Relaxed structures from a DFT study of Ti on Mo's site beside an adatom of H in free-standing monolayer 2H-MoSe2

They can include metastable forms and reference structures, such as a clean host or a free molecule. Learned potentials proposed many of the starting structures, and made any amorphous part.

A slab (HMo35Se72Ti, charge +2, net moment 3 μB), relaxed in r2SCAN+rVV10:
109
Lattice="19.822 0 0 -9.911 17.1663 0 0 0 19" pbc="T T F"
Se 3.307 1.909 7.189
Se 6.614 1.91 7.178
Se 9.909 1.908 7.175
Se 13.204 1.909 7.19
Se 16.509 1.915 7.194
Se 0.011 1.96 7.197
Se -1.662 4.799 7.172
Se 1.662 4.805 7.167
Se 4.962 4.771 7.178
Se 8.259 4.767 7.178
Se 11.557 4.768 7.179
Se 14.856 4.772 7.18
Se -3.308 7.635 7.177
Se 0.001 7.638 7.18
Se 3.307 7.636 7.177
Se 6.608 7.626 7.175
Se 9.908 7.624 7.179
Se 13.211 7.626 7.173
Se -4.952 10.482 7.177
Se -1.649 10.491 7.174
Se 1.652 10.492 7.177
Se 4.952 10.48 7.184
Se 8.256 10.479 7.19
Se 11.562 10.478 7.18
Se -6.584 13.326 7.172
Se -3.295 13.346 7.18
Se 0.002 13.349 7.177
Se 3.301 13.349 7.195
Se 6.581 13.317 7.176
Se 9.914 13.338 7.195
Se -8.207 16.194 7.197
Se -4.918 16.202 7.167
Se -1.644 16.211 7.177
Se 1.642 16.214 7.184
Se 4.914 16.205 7.176
Se 8.243 16.203 7.318
Mo 6.62 0 8.838
Mo 9.906 0.005 8.841
Ti 0.107 0.06 8.846
Mo -1.669 2.922 8.846
Mo 1.677 2.933 8.843
Mo 4.96 2.863 8.839
Mo 8.263 2.86 8.838
Mo 11.551 2.861 8.842
Mo 14.856 2.872 8.848
Mo 0 5.728 8.839
Mo 3.311 5.732 8.838
Mo 6.609 5.725 8.838
Mo 9.908 5.719 8.838
Mo 13.208 5.727 8.838
Mo 16.509 5.731 8.839
Mo -1.655 8.589 8.837
Mo 1.655 8.589 8.839
Mo 4.959 8.575 8.841
Mo 8.254 8.572 8.842
Mo 11.565 8.574 8.838
Mo 14.86 8.578 8.837
Mo -3.3 11.437 8.837
Mo 0 11.443 8.839
Mo 3.301 11.434 8.844
Mo 9.916 11.428 8.848
Mo 13.218 11.43 8.84
Mo -8.214 14.258 8.846
Mo -4.95 14.301 8.839
Mo -1.644 14.303 8.839
Mo 1.642 14.307 8.844
Mo -6.531 17.151 8.843
Mo 16.386 0.018 8.867
Mo 6.596 11.43 8.853
Mo 8.21 14.18 8.867
Mo 4.959 14.306 8.855
Mo 3.286 17.162 8.853
Se 8.235 16.197 10.368
Se 3.311 1.911 10.494
Se 6.615 1.91 10.498
Se 9.905 1.909 10.505
Se 13.196 1.917 10.505
Se 16.504 1.94 10.511
Se 0.014 1.972 10.496
Se -1.661 4.807 10.511
Se 1.664 4.81 10.512
Se 4.962 4.772 10.498
Se 8.259 4.767 10.498
Se 11.556 4.771 10.499
Se 14.854 4.783 10.503
Se -3.308 7.638 10.498
Se -0.001 7.64 10.496
Se 3.305 7.634 10.501
Se 6.607 7.622 10.505
Se 9.911 7.621 10.499
Se 13.212 7.627 10.502
Se -4.95 10.481 10.498
Se -1.651 10.49 10.5
Se 1.647 10.489 10.503
Se 4.944 10.47 10.507
Se 8.259 10.468 10.505
Se 11.57 10.47 10.503
Se -6.577 13.323 10.511
Se -3.294 13.344 10.496
Se -0.003 13.346 10.503
Se 3.29 13.343 10.501
Se 6.566 13.301 10.541
Se 9.932 13.321 10.511
Se -8.195 16.191 10.497
Se -4.913 16.201 10.513
Se -1.646 16.21 10.501
Se 1.629 16.212 10.507
Se 4.892 16.201 10.541
H 8.06 16.097 11.833

A slab (HMo35Se72Ti, charge +2, net moment 1 μB), relaxed in r2SCAN+rVV10:
109
Lattice="19.822 0 0 -9.911 17.1663 0 0 0 19" pbc="T T F"
Se 0.001 1.947 7.192
Se 3.322 1.916 7.18
Se 6.616 1.905 7.182
Se 9.906 1.908 7.182
Se 13.207 1.908 7.192
Se 16.513 1.91 7.197
Se -1.656 4.798 7.178
Se 1.664 4.777 7.191
Se 4.96 4.774 7.183
Se 8.262 4.768 7.177
Se 11.558 4.765 7.181
Se 14.856 4.772 7.182
Se -3.306 7.631 7.181
Se 0.001 7.636 7.18
Se 3.306 7.635 7.176
Se 6.607 7.622 7.182
Se 9.907 7.624 7.182
Se 13.214 7.627 7.176
Se -4.954 10.485 7.181
Se -1.648 10.491 7.178
Se 1.652 10.487 7.183
Se 4.949 10.479 7.186
Se 8.258 10.481 7.192
Se 11.562 10.477 7.182
Se -6.583 13.331 7.178
Se -3.296 13.346 7.18
Se 3.301 13.349 7.196
Se 6.578 13.314 7.177
Se 9.912 13.342 7.197
Se -0.001 13.35 7.183
Se -8.223 16.191 7.192
Se -4.941 16.216 7.191
Se -1.644 16.209 7.176
Se 1.641 16.21 7.186
Se 4.91 16.203 7.177
Se 8.253 16.207 7.332
Mo 9.906 0 8.844
Mo 4.967 2.865 8.844
Mo 8.259 2.867 8.842
Mo 11.555 2.859 8.845
Mo -0.001 5.735 8.844
Mo 3.313 5.741 8.843
Mo 6.614 5.716 8.842
Mo 9.909 5.719 8.841
Mo 13.207 5.727 8.841
Mo 16.508 5.725 8.843
Mo -1.653 8.588 8.841
Mo 1.654 8.58 8.842
Mo 4.955 8.576 8.844
Mo 8.255 8.575 8.845
Mo 11.564 8.572 8.841
Mo 14.864 8.58 8.84
Mo -3.299 11.438 8.841
Mo 0.001 11.443 8.842
Mo 3.3 11.436 8.847
Mo 13.213 11.432 8.843
Mo -4.943 14.296 8.844
Mo -1.651 14.306 8.842
Mo 1.644 14.304 8.847
Mo -3.281 17.163 8.843
Mo 3.326 0.023 8.851
Mo 16.381 0.013 8.868
Ti 0.152 0.086 8.865
Mo -1.665 2.918 8.851
Mo 1.685 2.866 8.851
Mo 14.863 2.872 8.851
Mo 6.595 11.426 8.855
Mo 9.919 11.432 8.851
Mo 8.203 14.177 8.868
Mo -8.216 14.263 8.851
Mo 4.959 14.305 8.858
Mo 3.283 17.162 8.855
Se 8.243 16.202 10.362
Se 3.329 1.92 10.517
Se 6.619 1.906 10.503
Se 9.903 1.909 10.504
Se 13.2 1.916 10.507
Se 16.505 1.933 10.514
Se 0.004 1.966 10.521
Se -1.657 4.807 10.514
Se 1.666 4.785 10.5
Se 4.961 4.776 10.503
Se 8.263 4.769 10.505
Se 11.557 4.768 10.502
Se 14.853 4.782 10.507
Se -3.307 7.634 10.501
Se -0.001 7.639 10.504
Se 3.304 7.635 10.509
Se 6.607 7.618 10.504
Se 9.91 7.622 10.502
Se 13.215 7.628 10.504
Se -4.951 10.483 10.501
Se -1.649 10.49 10.503
Se 1.647 10.485 10.505
Se 4.942 10.47 10.51
Se 8.261 10.47 10.508
Se 11.569 10.469 10.506
Se -6.576 13.326 10.514
Se -3.294 13.344 10.504
Se -0.006 13.347 10.504
Se 3.292 13.343 10.505
Se 6.565 13.299 10.544
Se 9.928 13.324 10.514
Se -8.204 16.184 10.521
Se -4.933 16.214 10.5
Se -1.645 16.208 10.509
Se 1.629 16.209 10.511
Se 4.89 16.199 10.544
H 8.041 16.086 11.824

A slab (HMo35Se72Ti, charge +2, net moment 3 μB), relaxed in r2SCAN+rVV10:
109
Lattice="19.822 0 0 -9.911 17.1663 0 0 0 19" pbc="T T F"
Se 6.61 1.908 7.734
Se 9.91 1.908 7.716
Se 13.21 1.909 7.718
Se 16.521 1.906 7.733
Se -1.657 4.798 7.711
Se 1.663 4.788 7.72
Se 4.962 4.766 7.727
Se 8.262 4.767 7.721
Se 11.562 4.768 7.716
Se 14.862 4.77 7.717
Se -3.306 7.636 7.716
Se 0.002 7.636 7.721
Se 3.309 7.633 7.72
Se 6.611 7.627 7.715
Se 9.912 7.626 7.721
Se 13.213 7.628 7.715
Se -4.954 10.486 7.725
Se -1.652 10.493 7.719
Se 1.651 10.492 7.715
Se 4.955 10.484 7.721
Se 8.264 10.485 7.728
Se 11.563 10.486 7.733
Se -6.593 13.335 7.739
Se 3.299 13.347 7.723
Se 6.595 13.331 7.72
Se -3.307 13.354 7.741
Se -0.003 13.351 7.72
Se -4.942 16.211 7.744
Se -1.651 16.214 7.726
Se 1.644 16.212 7.718
Se 4.928 16.202 7.713
Se 0.001 1.931 7.762
Se 3.305 1.898 7.752
Se 9.92 13.354 7.754
Se -8.232 16.192 7.834
Se 8.239 16.199 7.766
Mo 3.378 0.012 9.438
Mo 6.62 0.001 9.397
Mo 9.913 0.004 9.381
Mo 13.204 0 9.379
Ti 19.817 0.004 9.4
Mo -1.668 2.924 9.388
Mo 1.674 2.911 9.399
Mo 4.957 2.864 9.398
Mo 8.267 2.86 9.384
Mo 11.559 2.861 9.377
Mo 14.863 2.863 9.38
Mo -3.309 5.73 9.378
Mo 0.001 5.727 9.382
Mo 3.313 5.728 9.384
Mo 6.612 5.727 9.382
Mo 9.914 5.719 9.378
Mo 13.213 5.724 9.377
Mo -1.654 8.587 9.378
Mo 1.655 8.59 9.378
Mo 4.963 8.578 9.38
Mo 8.257 8.575 9.382
Mo 11.567 8.575 9.383
Mo 14.864 8.577 9.379
Mo -6.6 11.429 9.395
Mo -3.301 11.437 9.387
Mo 0.001 11.443 9.38
Mo 3.3 11.438 9.379
Mo 6.606 11.433 9.385
Mo 9.91 11.439 9.398
Mo 11.601 14.225 9.437
Mo -4.96 14.305 9.41
Mo -1.645 14.306 9.388
Mo 1.646 14.305 9.38
Mo 4.953 14.301 9.384
Mo 8.223 14.257 9.401
Mo 6.543 17.152 9.389
Se 9.917 1.909 11.044
Se 13.208 1.911 11.038
Se 16.512 1.913 11.037
Se -0.004 1.973 11.04
Se 4.967 4.781 11.048
Se 8.265 4.771 11.04
Se 11.564 4.767 11.038
Se 14.86 4.773 11.037
Se -3.305 7.634 11.039
Se 0.001 7.64 11.037
Se 3.308 7.638 11.04
Se 6.61 7.627 11.045
Se 9.912 7.621 11.04
Se 13.216 7.622 11.043
Se -4.944 10.47 11.047
Se -1.646 10.488 11.043
Se 1.651 10.491 11.042
Se 4.95 10.481 11.041
Se 8.254 10.473 11.047
Se 11.564 10.469 11.05
Se -3.287 13.342 11.05
Se 0.004 13.347 11.044
Se 3.295 13.345 11.038
Se -1.632 16.212 11.049
Se 1.646 16.212 11.041
Se 8.194 16.18 11.047
Se 3.314 1.936 11.072
Se 6.624 1.917 11.051
Se -1.663 4.807 11.052
Se 1.661 4.806 11.056
Se -6.566 13.291 11.089
Se 6.578 13.322 11.059
Se 9.895 13.328 11.07
Se -4.892 16.207 11.087
Se 4.916 16.203 11.054
Se -8.049 16.085 11.217
H -9.445 16.763 11.289

A slab (HMo35Se72Ti, charge +2, net moment 3 μB), relaxed in r2SCAN+rVV10:
109
Lattice="19.822 0 0 -9.911 17.1663 0 0 0 19" pbc="T T F"
Se 6.612 1.908 7.742
Se 9.913 1.908 7.745
Se 1.659 4.801 7.735
Se 4.958 4.77 7.741
Se 8.259 4.767 7.742
Se 11.561 4.762 7.748
Se -3.305 7.629 7.744
Se -0.001 7.636 7.745
Se 3.308 7.637 7.743
Se 6.608 7.626 7.742
Se 9.907 7.624 7.742
Se 13.212 7.624 7.739
Se -4.953 10.481 7.74
Se -1.647 10.492 7.739
Se 1.655 10.491 7.745
Se 11.56 10.482 7.745
Se -6.586 13.33 7.735
Se -3.294 13.346 7.744
Se 0.006 13.351 7.747
Se -4.925 16.2 7.729
Se -1.641 16.213 7.743
Se -0.003 1.939 7.787
Se 3.298 1.906 7.762
Se 13.217 1.905 7.771
Se 16.521 1.886 7.808
Se -1.659 4.788 7.751
Se 14.862 4.762 7.758
Se 4.954 10.486 7.755
Se 8.252 10.486 7.753
Se 6.585 13.334 7.773
Se 3.304 13.35 7.767
Se 9.902 13.354 7.778
Se -8.239 16.198 7.788
Se 1.656 16.213 7.761
Se 4.947 16.21 7.808
Se 8.227 16.193 7.844
Ti 0.007 0.026 9.442
Mo 9.909 0.005 9.41
Mo 13.193 0.004 9.442
Mo -1.667 2.915 9.434
Mo 1.663 2.934 9.417
Mo 4.962 2.865 9.403
Mo 8.261 2.86 9.403
Mo 11.555 2.859 9.416
Mo 14.86 2.868 9.437
Mo 0.005 5.731 9.409
Mo 3.31 5.731 9.404
Mo 6.606 5.721 9.402
Mo 9.909 5.72 9.402
Mo 13.209 5.726 9.408
Mo 16.511 5.73 9.413
Mo -1.654 8.59 9.403
Mo 1.653 8.585 9.404
Mo 4.959 8.577 9.407
Mo 8.256 8.576 9.406
Mo 11.563 8.573 9.401
Mo 14.863 8.578 9.401
Mo -6.602 11.434 9.403
Mo -3.3 11.436 9.4
Mo 0.001 11.442 9.405
Mo 3.299 11.435 9.416
Mo 6.602 11.429 9.427
Mo 9.911 11.428 9.413
Mo -8.208 14.252 9.417
Mo -4.948 14.301 9.403
Mo -1.645 14.305 9.404
Mo 1.645 14.301 9.419
Mo 4.946 14.287 9.449
Mo -6.534 17.143 9.409
Mo -3.296 17.164 9.402
Mo 8.212 14.242 9.457
Mo 6.569 17.153 9.504
Se 3.31 1.908 11.056
Se 6.612 1.908 11.063
Se 9.9 1.91 11.073
Se 13.194 1.924 11.093
Se 0.016 1.964 11.079
Se 16.515 1.978 11.106
Se -1.653 4.815 11.085
Se 1.665 4.812 11.083
Se 4.96 4.771 11.065
Se 8.258 4.768 11.062
Se 11.555 4.773 11.068
Se 14.853 4.792 11.079
Se -3.306 7.641 11.066
Se -0.001 7.643 11.064
Se 3.307 7.634 11.066
Se 6.609 7.62 11.067
Se 9.91 7.622 11.063
Se 13.212 7.631 11.066
Se -4.95 10.481 11.062
Se -1.651 10.491 11.065
Se 1.645 10.483 11.07
Se 4.946 10.469 11.077
Se 8.262 10.469 11.076
Se 11.571 10.472 11.064
Se -6.572 13.322 11.08
Se -3.294 13.343 11.06
Se -0.009 13.344 11.071
Se 3.277 13.326 11.088
Se 6.577 13.302 11.119
Se 9.936 13.316 11.079
Se -8.201 16.189 11.061
Se -4.916 16.198 11.08
Se -1.65 16.212 11.065
Se 1.618 16.208 11.085
Se 4.844 16.166 11.132
Se 8.385 16.114 11.179
H 6.852 16.784 11.271

A slab (HMo35Se72Ti, net moment 1 μB), relaxed in r2SCAN+rVV10:
109
Lattice="19.822 0 0 -9.911 17.1663 0 0 0 19" pbc="T T F"
Se 6.609 1.907 7.737
Se 9.911 1.908 7.724
Se 13.218 1.907 7.724
Se -1.649 4.795 7.714
Se 1.661 4.772 7.737
Se 4.958 4.766 7.737
Se 8.261 4.768 7.726
Se 11.565 4.768 7.724
Se 14.87 4.766 7.724
Se -3.304 7.635 7.725
Se 0.003 7.634 7.728
Se 3.306 7.633 7.724
Se 6.609 7.629 7.727
Se 9.913 7.629 7.726
Se 13.215 7.63 7.724
Se -4.956 10.494 7.729
Se -1.654 10.496 7.724
Se 1.651 10.492 7.723
Se 4.954 10.488 7.723
Se 8.263 10.491 7.737
Se 11.565 10.49 7.737
Se 3.302 13.348 7.727
Se 6.61 13.343 7.738
Se -3.313 13.358 7.738
Se -0.005 13.352 7.724
Se -1.654 16.213 7.729
Se 1.648 16.211 7.725
Se 4.935 16.198 7.714
Se 0.003 1.916 7.776
Se 3.307 1.904 7.761
Se 16.537 1.897 7.754
Se -6.618 13.355 7.756
Se 9.917 13.35 7.759
Se -8.249 16.208 7.783
Se -4.963 16.221 7.755
Se 8.255 16.207 7.775
Mo 3.329 0.018 9.437
Mo 6.622 0.001 9.398
Mo 9.912 0.001 9.383
Mo -1.653 2.937 9.398
Mo 1.685 2.887 9.413
Mo 4.966 2.864 9.404
Mo 8.266 2.863 9.386
Mo 11.565 2.858 9.381
Mo 14.865 2.862 9.385
Mo -3.302 5.727 9.383
Mo -0.001 5.73 9.39
Mo 3.308 5.738 9.39
Mo 6.613 5.724 9.386
Mo 9.914 5.721 9.382
Mo 13.219 5.723 9.381
Mo -4.955 8.584 9.383
Mo -1.651 8.59 9.382
Mo 1.655 8.588 9.382
Mo 4.955 8.584 9.383
Mo 8.261 8.579 9.386
Mo 11.565 8.577 9.386
Mo -6.6 11.432 9.397
Mo -3.303 11.444 9.388
Mo -0.001 11.446 9.381
Mo 3.302 11.44 9.382
Mo 6.596 11.434 9.39
Mo 9.915 11.435 9.404
Mo -4.955 14.306 9.406
Mo -1.65 14.306 9.388
Mo 1.647 14.302 9.381
Mo 4.948 14.303 9.389
Mo 8.256 14.265 9.413
Mo 11.558 14.275 9.436
Ti -9.874 17.146 9.426
Mo 6.544 17.129 9.398
Mo 3.3 17.164 9.383
Se 9.917 1.908 11.041
Se 13.214 1.907 11.041
Se 16.523 1.905 11.033
Se 4.964 4.782 11.048
Se 8.265 4.771 11.042
Se 11.566 4.767 11.036
Se 14.866 4.77 11.04
Se -3.303 7.636 11.039
Se 0.002 7.642 11.041
Se 3.306 7.641 11.046
Se 6.608 7.63 11.042
Se 9.912 7.624 11.042
Se 13.218 7.625 11.041
Se -4.946 10.48 11.048
Se -1.649 10.492 11.042
Se 1.65 10.493 11.04
Se 4.947 10.485 11.046
Se 8.252 10.478 11.047
Se 0.001 13.349 11.042
Se 3.295 13.345 11.041
Se -1.637 16.21 11.048
Se 1.647 16.21 11.038
Se 3.324 1.935 11.08
Se 6.626 1.912 11.053
Se -0.004 1.979 11.06
Se -1.657 4.811 11.064
Se 1.662 4.798 11.057
Se 11.568 10.473 11.053
Se -6.588 13.316 11.07
Se -3.295 13.347 11.051
Se 6.588 13.33 11.056
Se 9.898 13.32 11.08
Se -4.913 16.215 11.071
Se 4.917 16.197 11.063
Se 8.198 16.182 11.059
Se -8.104 16.123 11.19
H -9.483 16.928 11.286

A slab (HMo35Se72Ti, net moment 1 μB), relaxed in r2SCAN+rVV10:
109
Lattice="19.822 0 0 -9.911 17.1663 0 0 0 19" pbc="T T F"
Se 0.008 1.941 7.213
Se 3.315 1.908 7.199
Se 6.612 1.906 7.199
Se 9.909 1.906 7.198
Se 13.211 1.906 7.207
Se 16.521 1.911 7.217
Se -1.653 4.799 7.188
Se 1.662 4.782 7.197
Se 4.957 4.77 7.198
Se 8.259 4.767 7.197
Se 11.561 4.766 7.2
Se 14.863 4.771 7.198
Se -3.305 7.635 7.198
Se 0.003 7.636 7.195
Se 3.304 7.634 7.192
Se 6.607 7.626 7.197
Se 9.91 7.626 7.197
Se 13.215 7.628 7.197
Se -4.952 10.489 7.196
Se -1.65 10.492 7.195
Se 1.651 10.49 7.196
Se 4.949 10.48 7.195
Se 8.256 10.483 7.208
Se 11.566 10.482 7.202
Se -6.604 13.344 7.207
Se -3.301 13.349 7.198
Se -0.001 13.35 7.196
Se 3.301 13.346 7.206
Se 6.596 13.327 7.195
Se 9.92 13.332 7.206
Se -8.227 16.199 7.184
Se -4.944 16.211 7.201
Se -1.649 16.209 7.196
Se 1.642 16.211 7.201
Se 4.916 16.199 7.184
Se 8.26 16.213 7.31
Ti 0.15 0.022 8.865
Mo 3.333 0.01 8.862
Mo 9.906 0 8.857
Mo -1.649 2.926 8.86
Mo 1.683 2.886 8.859
Mo 4.962 2.863 8.857
Mo 8.261 2.861 8.855
Mo 11.557 2.858 8.858
Mo 14.861 2.871 8.862
Mo -3.307 5.729 8.856
Mo 0 5.734 8.856
Mo 3.309 5.738 8.854
Mo 6.609 5.72 8.854
Mo 9.909 5.72 8.855
Mo 13.214 5.723 8.856
Mo -4.955 8.584 8.855
Mo -1.649 8.588 8.854
Mo 1.654 8.586 8.854
Mo 4.952 8.579 8.855
Mo 8.257 8.574 8.857
Mo 11.563 8.575 8.856
Mo -6.599 11.433 8.859
Mo -3.3 11.441 8.855
Mo 0.001 11.444 8.854
Mo 3.302 11.434 8.857
Mo 6.587 11.428 8.862
Mo 9.918 11.429 8.864
Mo 8.244 14.194 8.875
Mo -4.947 14.301 8.859
Mo -1.648 14.302 8.856
Mo 1.645 14.303 8.858
Mo 4.955 14.304 8.863
Mo 11.565 14.28 8.868
Mo -3.291 17.163 8.857
Mo 3.29 17.157 8.865
Mo 6.484 17.164 8.87
Se 8.26 16.199 10.365
Se 3.319 1.912 10.519
Se 6.613 1.907 10.513
Se 9.906 1.907 10.516
Se 13.205 1.911 10.517
Se 16.518 1.926 10.511
Se 0.011 1.955 10.512
Se -1.652 4.805 10.527
Se 1.664 4.788 10.515
Se 4.958 4.772 10.512
Se 8.259 4.767 10.513
Se 11.56 4.769 10.512
Se 14.862 4.779 10.518
Se -3.303 7.637 10.512
Se 0.003 7.638 10.513
Se 3.303 7.634 10.516
Se 6.605 7.624 10.513
Se 9.91 7.623 10.514
Se 13.216 7.628 10.514
Se -4.949 10.487 10.516
Se -1.649 10.491 10.513
Se 1.648 10.489 10.514
Se 4.943 10.474 10.52
Se 8.255 10.475 10.514
Se 11.572 10.475 10.517
Se -6.596 13.339 10.517
Se -3.298 13.347 10.515
Se -0.002 13.347 10.515
Se 3.295 13.342 10.512
Se 6.582 13.311 10.536
Se 9.931 13.317 10.532
Se -8.211 16.199 10.55
Se -4.937 16.211 10.516
Se -1.65 16.208 10.516
Se 1.633 16.208 10.518
Se 4.902 16.194 10.549
H 8.006 16.072 11.816

A slab (HMo35Se72Ti, net moment 1 μB), relaxed in r2SCAN+rVV10:
109
Lattice="19.822 0 0 -9.911 17.1663 0 0 0 19" pbc="T T F"
Se 3.308 1.908 7.735
Se 6.61 1.905 7.734
Se 9.914 1.905 7.739
Se -1.651 4.793 7.73
Se 1.658 4.777 7.737
Se 4.955 4.769 7.735
Se 8.26 4.766 7.732
Se 11.565 4.761 7.741
Se 14.87 4.758 7.746
Se -3.303 7.632 7.737
Se 0.004 7.636 7.733
Se 3.306 7.636 7.73
Se 6.606 7.627 7.736
Se 9.909 7.625 7.734
Se 13.216 7.625 7.734
Se -4.953 10.491 7.733
Se -1.648 10.495 7.732
Se 1.655 10.493 7.737
Se 4.956 10.489 7.743
Se 8.252 10.488 7.749
Se 11.564 10.485 7.739
Se -6.614 13.351 7.748
Se -3.302 13.352 7.735
Se 0.005 13.353 7.739
Se -8.263 16.205 7.741
Se -4.958 16.213 7.741
Se -1.648 16.21 7.735
Se -0.002 1.927 7.767
Se 13.225 1.901 7.76
Se 16.537 1.877 7.808
Se 3.31 13.35 7.759
Se 6.608 13.347 7.773
Se 9.905 13.345 7.763
Se 1.658 16.213 7.755
Se 4.952 16.202 7.786
Se 8.245 16.204 7.835
Ti 0.066 0.002 9.424
Mo 3.317 0.016 9.401
Mo 9.906 0 9.399
Mo 13.206 -0.001 9.43
Mo -1.636 2.932 9.416
Mo 1.684 2.88 9.401
Mo 4.96 2.86 9.392
Mo 8.261 2.861 9.392
Mo 11.562 2.856 9.404
Mo 14.862 2.868 9.423
Mo -3.303 5.728 9.399
Mo -0.001 5.735 9.395
Mo 3.307 5.738 9.391
Mo 6.609 5.719 9.39
Mo 9.91 5.719 9.391
Mo 13.217 5.721 9.396
Mo -4.955 8.584 9.391
Mo -1.648 8.59 9.391
Mo 1.655 8.586 9.392
Mo 4.953 8.581 9.395
Mo 8.258 8.574 9.396
Mo 11.564 8.574 9.391
Mo -6.601 11.435 9.396
Mo -3.3 11.443 9.391
Mo 0.001 11.444 9.394
Mo 3.303 11.435 9.404
Mo 6.595 11.431 9.417
Mo 9.915 11.425 9.406
Mo -4.95 14.301 9.396
Mo -1.65 14.304 9.394
Mo 1.649 14.3 9.408
Mo 4.949 14.293 9.437
Mo 11.558 14.281 9.415
Mo -3.296 17.163 9.392
Mo 8.258 14.243 9.452
Mo 6.559 17.125 9.484
Se 6.611 1.906 11.049
Se 4.957 4.771 11.047
Se 8.258 4.767 11.049
Se -3.302 7.641 11.049
Se 13.216 7.63 11.05
Se 3.318 1.913 11.06
Se 9.902 1.908 11.056
Se 13.204 1.92 11.078
Se 0.012 1.951 11.062
Se 16.533 1.957 11.072
Se -1.646 4.816 11.076
Se 1.664 4.786 11.053
Se 11.559 4.771 11.052
Se 14.864 4.787 11.064
Se 0.003 7.641 11.051
Se 3.304 7.633 11.054
Se 6.606 7.621 11.051
Se 9.912 7.622 11.05
Se -4.949 10.488 11.051
Se -1.651 10.493 11.051
Se 1.646 10.484 11.055
Se 4.946 10.472 11.066
Se 8.26 10.469 11.06
Se 11.574 10.472 11.054
Se -6.596 13.34 11.057
Se -3.301 13.348 11.051
Se -0.008 13.346 11.057
Se 3.283 13.326 11.073
Se 6.595 13.313 11.1
Se 9.937 13.3 11.086
Se -8.223 16.203 11.092
Se -4.947 16.213 11.051
Se -1.656 16.209 11.054
Se 1.623 16.208 11.068
Se 4.852 16.162 11.127
Se 8.421 16.118 11.176
H 6.897 16.672 11.27

A slab (HMo35Se72Ti, charge +1, net moment 2 μB), relaxed in r2SCAN+rVV10:
109
Lattice="19.822 0 0 -9.911 17.1663 0 0 0 19" pbc="T T F"
Se 3.318 1.915 7.188
Se 6.613 1.907 7.191
Se 9.907 1.908 7.189
Se 13.205 1.908 7.199
Se 16.513 1.916 7.204
Se 0.006 1.951 7.198
Se -1.656 4.798 7.184
Se 1.664 4.782 7.194
Se 4.959 4.772 7.191
Se 8.259 4.768 7.187
Se 11.558 4.767 7.189
Se 14.858 4.773 7.189
Se -3.306 7.634 7.189
Se 0.003 7.636 7.189
Se 3.305 7.634 7.186
Se 6.606 7.624 7.189
Se 9.908 7.625 7.19
Se 13.212 7.627 7.185
Se -4.952 10.486 7.189
Se -1.649 10.491 7.187
Se 1.651 10.49 7.19
Se 4.95 10.478 7.193
Se 8.256 10.481 7.2
Se 11.563 10.48 7.189
Se -6.583 13.331 7.184
Se -3.296 13.349 7.189
Se 0 13.35 7.19
Se 3.299 13.348 7.203
Se 6.578 13.315 7.182
Se 9.917 13.342 7.205
Se -8.217 16.194 7.198
Se -4.937 16.215 7.194
Se -1.646 16.21 7.185
Se 1.639 16.212 7.193
Se 4.91 16.204 7.181
Se 8.253 16.208 7.331
Mo 8.261 2.864 8.848
Mo 0 5.733 8.85
Mo 3.312 5.739 8.849
Mo 6.612 5.72 8.848
Mo 9.908 5.719 8.847
Mo 13.209 5.725 8.847
Mo 16.509 5.728 8.849
Mo -1.651 8.588 8.847
Mo 1.655 8.585 8.849
Mo 11.564 8.576 8.848
Mo 14.863 8.58 8.846
Mo -3.299 11.441 8.847
Mo 0 11.444 8.848
Mo 13.216 11.432 8.849
Mo -1.648 14.306 8.849
Mo -3.284 17.163 8.849
Mo 3.337 0.018 8.855
Mo 9.905 0.001 8.85
Mo 16.384 0.013 8.869
Ti 0.143 0.081 8.863
Mo -1.662 2.92 8.855
Mo 1.685 2.88 8.855
Mo 4.963 2.864 8.85
Mo 11.554 2.861 8.85
Mo 14.858 2.873 8.855
Mo 4.954 8.576 8.851
Mo 8.255 8.574 8.851
Mo 3.301 11.435 8.853
Mo 6.593 11.429 8.86
Mo 9.918 11.429 8.856
Mo 8.204 14.181 8.869
Mo -8.212 14.266 8.855
Mo -4.946 14.298 8.85
Mo 1.643 14.306 8.853
Mo 4.957 14.305 8.861
Mo 3.284 17.16 8.859
Se 8.244 16.203 10.358
Se 3.323 1.918 10.518
Se 6.615 1.908 10.507
Se 9.904 1.909 10.51
Se 13.199 1.915 10.511
Se 16.506 1.936 10.513
Se 0.008 1.967 10.521
Se -1.657 4.805 10.518
Se 1.665 4.788 10.508
Se 4.961 4.774 10.507
Se 8.26 4.768 10.508
Se 11.557 4.77 10.506
Se 14.855 4.782 10.511
Se -3.306 7.636 10.505
Se 0.001 7.638 10.507
Se 3.303 7.634 10.513
Se 6.606 7.621 10.51
Se 9.91 7.622 10.507
Se 13.213 7.628 10.508
Se -4.95 10.483 10.505
Se -1.65 10.49 10.508
Se 1.647 10.488 10.51
Se 4.943 10.47 10.515
Se 8.259 10.471 10.511
Se 11.569 10.473 10.511
Se -6.577 13.327 10.519
Se -3.295 13.347 10.508
Se -0.004 13.348 10.51
Se 3.291 13.343 10.509
Se 6.566 13.303 10.546
Se 9.93 13.326 10.514
Se -8.203 16.189 10.521
Se -4.93 16.213 10.508
Se -1.647 16.209 10.513
Se 1.629 16.211 10.515
Se 4.894 16.2 10.545
H 8.04 16.085 11.819
